Relaxed structures: P63/mmc Sm(0001) on P63/mmc WS2(0001)

3 cells of Sm(0001) on 4 of WS2(0001), with [01-10] along [11-20]; the film is strained by +0.7% and +0.7% in the plane and −0.4% along its normal. The learned potential PET-MAD placed the film on the substrate, for up to three pairs of terminations. DFT then relaxed up to 6 Å on each side of the interface, with the rest of the substrate held and the rest of the film rigid, and the same atoms of each slab alone.

The interface (S32Sm12W16), relaxed in r2SCAN+rVV10:
60
Lattice="6.3348 0 0 -3.1674 5.4861 0 0 0 46.08" pbc="T T F"
S 1.585 0.913 6.758
S 4.752 0.913 6.758
S 0.001 3.656 6.758
S 3.169 3.656 6.758
W -0.001 1.827 8.319
W 3.167 1.827 8.319
W -1.584 4.57 8.319
W 1.583 4.57 8.319
S 1.584 0.914 9.882
S 4.751 0.914 9.882
S 0 3.657 9.882
S 3.168 3.657 9.882
S 0 1.829 12.934
S 3.167 1.829 12.934
S -1.584 4.572 12.934
S 1.584 4.572 12.934
W 1.584 0.914 14.496
W 4.751 0.914 14.496
W 0 3.657 14.496
W 3.167 3.657 14.496
S 0 1.829 16.058
S 3.167 1.829 16.058
S -1.584 4.572 16.058
S 1.584 4.572 16.058
S 1.584 0.914 19.144
S 4.751 0.914 19.144
S 0 3.657 19.144
S 3.167 3.657 19.144
W 0 1.829 20.706
W 3.167 1.829 20.706
W -1.584 4.572 20.706
W 1.584 4.572 20.706
S 1.584 0.914 22.267
S 4.751 0.914 22.267
S 0 3.657 22.267
S 3.167 3.657 22.267
S 0.006 1.847 25.319
S 3.172 1.83 25.279
S -1.567 4.559 25.326
S 1.567 4.569 25.321
W 1.607 0.925 26.855
W 4.74 0.932 26.856
W 3.16 3.636 26.856
W 0.009 3.653 26.914
S 3.169 1.829 28.437
S 0.01 1.787 28.511
S -1.617 4.589 28.501
S 1.618 4.598 28.511
Sm 0.008 3.657 30.727
Sm 0.001 0.002 30.907
Sm 3.178 1.837 31.231
Sm 0.939 1.843 33.806
Sm -2.036 3.755 33.826
Sm 1.109 5.377 33.81
Sm 3.165 1.819 36.774
Sm -0.003 3.648 36.774
Sm 3.165 5.477 36.774
Sm 5.276 1.814 39.543
Sm 2.109 3.643 39.543
Sm -1.058 5.472 39.543

The strained slab of P63/mmc Sm(0001) alone (Sm12), relaxed in r2SCAN+rVV10:
12
Lattice="6.3348 0 0 -3.1674 5.4861 0 0 0 21.6" pbc="T T F"
Sm 0.019 0.008 6.474
Sm 3.186 1.837 6.473
Sm 0.018 3.665 6.474
Sm 4.253 0.027 9.263
Sm 1.086 1.856 9.263
Sm -2.081 3.684 9.263
Sm 0.029 0.012 12.237
Sm 3.196 1.841 12.237
Sm 0.029 3.669 12.237
Sm 2.14 0.007 15.006
Sm -1.027 1.836 15.006
Sm 2.14 3.664 15.006
